Relaxed surfaces of Mn5Ge (Cmmm)

Miller indices refer to the conventional cell with roughly a = 3.8 Å, b = 10.0 Å, c = 3.7 Å. A slab's termination, or an adsorbate's site, needn't be the most stable one. Unless it was free, the lattice is the bulk crystal's, which may come from another functional.

A (010) slab (2 Ge and 10 Mn atoms, net moment 7.7 μB), relaxed in r2SCAN+rVV10 with the first 4 atoms held:
12
Lattice="3.857 0 0 0 3.8746 0 0 0 23.515" pbc="T T F"
Mn 0 0 10.894
Mn 1.928 1.937 10.858
Ge 1.928 0 12.621
Mn 0 1.937 12.735
Mn 0 0 7.153
Ge 1.928 1.937 7.247
Mn 1.928 0 9.081
Mn 0 1.937 9.08
Mn 0 0 14.473
Mn 1.928 1.937 14.51
Mn 1.928 0 16.227
Mn 0 1.937 16.474

A (010) slab (2 Ge and 10 Mn atoms, net moment 4 μB), relaxed in r2SCAN+rVV10 with the first 4 atoms held:
12
Lattice="3.857 0 0 0 3.8746 0 0 0 23.4449" pbc="T T F"
Ge 1.928 0 10.71
Mn 0 1.937 10.824
Mn 0 0 12.621
Mn 1.928 1.937 12.624
Mn 0 1.937 7.216
Mn 1.928 0 7.277
Mn 0 0 9
Mn 1.928 1.937 8.998
Mn 1.928 0 14.421
Mn 0 1.937 14.468
Ge 1.928 1.937 16.196
Mn 0 0 16.413
